Relaxed structures: R-3 MgTiO3(0001) on P63/mmc MoSe2(0001)

3 cells of MgTiO3(0001) on 7 of MoSe2(0001), with [10-10] along [5-4-10]; the film is strained by +0.2% and +0.2% in the plane and +0.1% along its normal. The learned potential PET-MAD placed the film on the substrate, for up to three pairs of terminations. DFT then relaxed up to 6 Å on each side of the interface, with the rest of the substrate held and the rest of the film rigid, and the same atoms of each slab alone.

The strained slab of R-3 MgTiO3(0001) alone (24 Mg, 72 O and 24 Ti atoms), relaxed in r2SCAN+rVV10:
120
Lattice="-1.655 8.5995 0 -6.6199 -5.733 0 0 0 30.24" pbc="T T F"
Mg -5.75 0.018 6.828
Mg -0.785 0.974 6.828
Mg -4.095 4.796 6.829
O -6.75 -3.01 7.097
O -4.563 -1.423 7.097
O -7.592 -0.289 7.097
O -2.627 0.667 7.097
O -5.095 1.767 7.097
O -7.873 2.399 7.097
O -2.908 3.354 7.097
O -5.937 4.489 7.097
O -3.44 6.545 7.097
Ti -2.992 -0.937 7.922
Ti -6.301 2.885 7.922
Ti -1.337 3.841 7.922
Ti -5.198 -2.848 8.417
Ti -3.543 1.929 8.417
Ti -1.888 6.707 8.417
O -5.62 -4.479 9.29
O -3.575 -2.398 9.29
O -6.399 -1.667 9.29
O -1.434 -0.712 9.29
O -3.965 0.299 9.29
O -6.885 1.424 9.29
O -1.92 2.379 9.29
O -4.744 3.11 9.29
O -2.31 5.076 9.29
Mg -5.75 0.018 10.241
Mg -0.785 0.974 10.241
Mg -4.095 4.796 10.241
Mg -2.992 -0.937 10.794
Mg -6.302 2.885 10.794
Mg -1.337 3.84 10.794
O -6.81 -3.325 11.707
O -4.807 -1.214 11.707
O -7.288 -0.182 11.706
O -2.324 0.773 11.706
O -5.155 1.452 11.707
O -8.117 2.608 11.707
O -3.152 3.563 11.707
O -5.633 4.595 11.706
O -3.5 6.23 11.707
Ti -5.198 -2.848 12.517
Ti -3.543 1.929 12.517
Ti -1.888 6.707 12.517
Ti -5.75 0.018 13.121
Ti -0.785 0.973 13.121
Ti -4.095 4.795 13.121
O -5.795 -4.28 13.932
O -3.66 -2.649 13.932
O -6.142 -1.616 13.932
O -1.177 -0.661 13.932
O -4.14 0.497 13.932
O -6.97 1.173 13.932
O -2.005 2.128 13.932
O -4.487 3.161 13.932
O -2.485 5.275 13.932
Mg -2.992 -0.937 14.823
Mg -6.302 2.885 14.823
Mg -1.337 3.84 14.823
Mg -5.199 -2.848 15.42
Mg -3.544 1.93 15.42
Mg -1.889 6.707 15.42
O -7.013 -3.125 16.311
O -4.53 -1.138 16.311
O -7.362 -0.459 16.311
O -2.397 0.497 16.311
O -5.358 1.652 16.311
O -7.84 2.684 16.311
O -2.875 3.64 16.311
O -5.707 4.319 16.311
O -3.703 6.43 16.311
Ti -5.75 0.018 17.121
Ti -0.785 0.974 17.121
Ti -4.095 4.795 17.121
Ti -2.992 -0.938 17.726
Ti -6.301 2.884 17.726
Ti -1.337 3.84 17.726
O -5.867 -4.56 18.537
O -3.384 -2.572 18.536
O -6.346 -1.414 18.537
O -1.381 -0.458 18.537
O -4.212 0.217 18.537
O -6.694 1.25 18.536
O -1.729 2.206 18.536
O -4.691 3.364 18.537
O -2.557 4.995 18.537
Mg -5.2 -2.848 19.455
Mg -3.545 1.929 19.455
Mg -1.89 6.707 19.455
Mg -5.751 0.018 20
Mg -0.786 0.974 20
Mg -4.096 4.796 20
O -6.757 -3.073 20.949
O -4.615 -1.387 20.95
O -7.535 -0.264 20.948
O -2.571 0.692 20.948
O -5.102 1.705 20.949
O -7.925 2.435 20.95
O -2.96 3.39 20.95
O -5.88 4.514 20.948
O -3.447 6.482 20.949
Ti -2.991 -0.936 21.811
Ti -6.301 2.886 21.811
Ti -1.337 3.842 21.811
Ti -5.197 -2.847 22.322
Ti -3.542 1.931 22.322
Ti -1.887 6.708 22.322
O -5.562 -4.453 23.14
O -3.626 -2.361 23.143
O -6.407 -1.73 23.141
O -1.442 -0.774 23.141
O -3.907 0.324 23.14
O -6.936 1.462 23.143
O -1.971 2.417 23.143
O -4.752 3.048 23.141
O -2.252 5.102 23.14
Mg -5.749 0.019 23.461
Mg -0.784 0.974 23.461
Mg -4.094 4.796 23.461
